Relaxed structures: Pm-3m Sc3InN(110) on Cc Cu2GeSe3(010)

3 cells of Sc3InN(110) on 2 of Cu2GeSe3(010), with [1-11] along [101]; the film is strained by +2.0% and +1.1% in the plane and −0.5% along its normal. The learned potential PET-MAD placed the film on the substrate, for up to three pairs of terminations. DFT then relaxed up to 6 Å on each side of the interface, with the rest of the substrate held and the rest of the film rigid, and the same atoms of each slab alone.

The interface (32 Cu, 16 Ge, 12 In, 12 N, 36 Sc and 48 Se atoms), relaxed in r2SCAN+rVV10:
156
Lattice="-4.5255 6.4211 0 -8.9833 -6.4211 0 0 0 50.4" pbc="T T F"
Se -9.167 0.842 7.662
Se -2.412 0.841 7.662
Se -6.918 -2.438 7.757
Se -4.689 3.983 7.757
Ge -4.931 -3.416 8.427
Ge -2.702 3.005 8.427
Cu -7.264 -0.235 8.554
Cu -0.509 -0.234 8.554
Cu -7.948 -3.128 9.833
Cu -10.108 0.118 9.756
Cu -3.354 0.118 9.756
Cu -5.719 3.293 9.833
Se -7.903 -5.548 9.901
Se -10.214 -2.309 9.865
Se -3.46 -2.309 9.865
Se -5.674 0.874 9.901
Cu -4.514 -3.216 11.828
Se -6.797 -2.346 11.826
Ge -6.862 0.155 11.802
Ge -0.108 0.155 11.802
Se -9.137 0.816 11.841
Se -2.382 0.816 11.841
Cu -2.285 3.204 11.828
Se -4.568 4.075 11.826
Se -7.89 -5.561 13.831
Se -10.265 -2.385 13.829
Se -3.511 -2.385 13.829
Cu -10.145 0 13.839
Cu -3.391 0 13.839
Se -5.661 0.86 13.831
Ge -7.999 -3.069 13.855
Ge -5.77 3.352 13.855
Cu -6.842 0.034 15.745
Cu -0.087 0.034 15.745
Cu -4.579 -3.177 15.813
Se -6.814 -2.346 15.773
Se -9.077 0.865 15.785
Se -2.323 0.865 15.785
Cu -2.35 3.244 15.813
Se -4.586 4.075 15.773
Se -8.003 -5.595 17.729
Cu -7.882 -3.21 17.719
Se -10.152 -2.351 17.727
Se -3.398 -2.351 17.727
Ge -10.262 0.141 17.702
Ge -3.507 0.141 17.702
Se -5.774 0.826 17.729
Cu -5.654 3.211 17.719
Ge -4.622 -3.069 19.747
Se -6.888 -2.385 19.721
Cu -6.768 0 19.73
Cu -0.014 0 19.73
Se -9.038 0.86 19.722
Se -2.284 0.86 19.722
Ge -2.393 3.352 19.747
Se -4.659 4.036 19.721
Cu -10.219 0.034 21.637
Cu -3.464 0.034 21.637
Se -7.929 -5.556 21.677
Cu -7.956 -3.177 21.704
Se -10.192 -2.346 21.664
Se -3.437 -2.346 21.664
Se -5.7 0.865 21.677
Cu -5.727 3.244 21.704
Cu -4.505 -3.21 23.611
Se -6.775 -2.351 23.619
Ge -6.884 0.141 23.594
Ge -0.13 0.141 23.594
Se -9.151 0.826 23.62
Se -2.397 0.826 23.62
Cu -2.276 3.211 23.611
Se -4.546 4.07 23.619
Se -5.574 0.831 25.466
Ge -8.064 -3.106 25.638
Se -10.351 -2.371 25.64
Cu -10.204 -0.011 25.581
Se -7.939 -5.613 25.671
Se -3.249 -2.319 25.74
Cu -3.244 0.061 25.719
Ge -5.386 3.353 25.947
Cu -6.915 -0.017 27.197
Cu -9.102 3.082 27.363
Se -6.755 -2.387 27.498
Se -9.099 0.766 27.526
Cu -0.213 0.179 27.646
Se -2.352 1.243 27.7
Cu -11.431 -2.774 27.785
Cu -7.073 4.362 28.27
Se -4.676 4.408 28.698
Se -5.552 0.518 29.106
Se -7.925 -5.226 29.514
Cu -7.811 -2.862 29.627
Se -10.193 -1.855 29.615
Ge -3.226 -0.073 29.66
Sc -9.886 0.811 29.998
Se -8.125 2.949 30.091
Sc -10.348 -4.329 30.243
Ge -7.453 -0.626 30.18
Sc -5.456 2.742 30.522
Sc -7.81 -5.267 32.103
N -10.063 1.115 32.248
Sc -3.35 1.087 32.242
Sc -7.78 1.24 32.176
In -3.296 4.235 32.225
In -7.718 -2.172 32.344
In -3.326 -2.003 32.344
N -1.055 1.218 32.277
N -5.561 1.308 32.353
Sc -10.062 -0.485 33.632
Sc -0.995 -0.457 33.635
Sc -10.053 -3.657 33.711
Sc -5.529 -3.695 33.713
Sc -5.596 -0.428 33.677
Sc -5.537 2.796 33.793
In -7.773 -5.269 35.316
N -10.037 -2.047 35.328
Sc -7.782 -2.04 35.267
N -5.532 -2.045 35.333
Sc -3.298 -2.022 35.275
In -7.809 1.153 35.335
In -3.292 1.163 35.344
N -5.556 4.4 35.331
Sc -3.301 4.386 35.284
Sc -10.036 -3.634 36.867
Sc -5.532 -3.634 36.867
Sc -10.047 -0.423 36.867
Sc -5.544 -0.423 36.867
Sc -1.041 -0.423 36.867
Sc -5.555 2.787 36.867
Sc -7.78 -5.242 38.409
In -7.792 -2.085 38.427
In -3.289 -2.085 38.427
N -10.054 1.164 38.41
Sc -7.803 1.179 38.409
N -5.552 1.164 38.41
Sc -3.3 1.179 38.409
N -1.049 1.164 38.41
In -3.312 4.336 38.427
Sc -10.047 -0.528 39.855
Sc -5.544 -0.528 39.855
Sc -1.041 -0.528 39.855
Sc -10.035 -3.783 40.165
Sc -5.532 -3.783 40.165
Sc -5.554 2.639 40.165
In -7.78 -5.394 41.464
N -10.046 -1.96 41.507
N -5.544 -1.96 41.507
In -7.802 1.027 41.464
In -3.299 1.027 41.464
N -5.566 4.461 41.507
Sc -7.793 -2.169 41.602
Sc -3.29 -2.169 41.602
Sc -3.312 4.252 41.602
Sc -10.052 -0.327 42.777
Sc -5.549 -0.327 42.777
Sc -1.046 -0.327 42.777

The strained slab of Pm-3m Sc3InN(110) alone (12 In, 12 N and 36 Sc atoms), relaxed in r2SCAN+rVV10:
60
Lattice="-4.5255 6.4211 0 -8.9833 -6.4211 0 0 0 25.6" pbc="T T F"
Sc -9.954 -3.532 6.79
Sc -5.451 -3.532 6.79
Sc -5.473 2.889 6.79
Sc -7.698 -5.254 8.089
In -7.704 -2.057 8.14
In -3.201 -2.057 8.14
Sc -7.72 1.167 8.089
Sc -3.217 1.167 8.089
N -9.967 1.346 8.141
N -5.464 1.346 8.141
N -0.961 1.346 8.141
In -3.224 4.364 8.14
Sc -9.962 -0.457 9.506
Sc -5.459 -0.457 9.506
Sc -0.956 -0.456 9.506
Sc -9.954 -3.616 9.77
Sc -5.451 -3.616 9.77
Sc -5.473 2.805 9.77
In -7.696 -5.194 11.229
N -9.96 -1.953 11.242
N -5.457 -1.953 11.242
Sc -7.706 -1.942 11.243
Sc -3.204 -1.942 11.243
In -7.719 1.227 11.229
In -3.216 1.227 11.229
N -5.48 4.468 11.242
Sc -3.226 4.479 11.243
Sc -9.954 -3.542 12.802
Sc -5.451 -3.542 12.802
Sc -9.965 -0.331 12.802
Sc -5.462 -0.331 12.802
Sc -0.959 -0.331 12.802
Sc -5.474 2.879 12.802
Sc -7.698 -5.15 14.345
N -9.973 1.257 14.346
Sc -7.721 1.271 14.345
N -5.47 1.257 14.346
Sc -3.218 1.271 14.345
N -0.967 1.257 14.346
In -7.71 -1.993 14.362
In -3.208 -1.993 14.362
In -3.23 4.428 14.362
Sc -9.965 -0.436 15.791
Sc -5.462 -0.435 15.791
Sc -0.959 -0.435 15.791
Sc -9.953 -3.69 16.101
Sc -5.45 -3.69 16.101
Sc -5.473 2.731 16.101
In -7.698 -5.302 17.399
N -9.965 -1.868 17.442
N -5.462 -1.868 17.442
In -7.721 1.119 17.399
In -3.218 1.119 17.399
N -5.485 4.553 17.442
Sc -7.711 -2.076 17.537
Sc -3.208 -2.076 17.537
Sc -3.231 4.345 17.537
Sc -9.97 -0.235 18.712
Sc -5.467 -0.235 18.712
Sc -0.964 -0.235 18.712
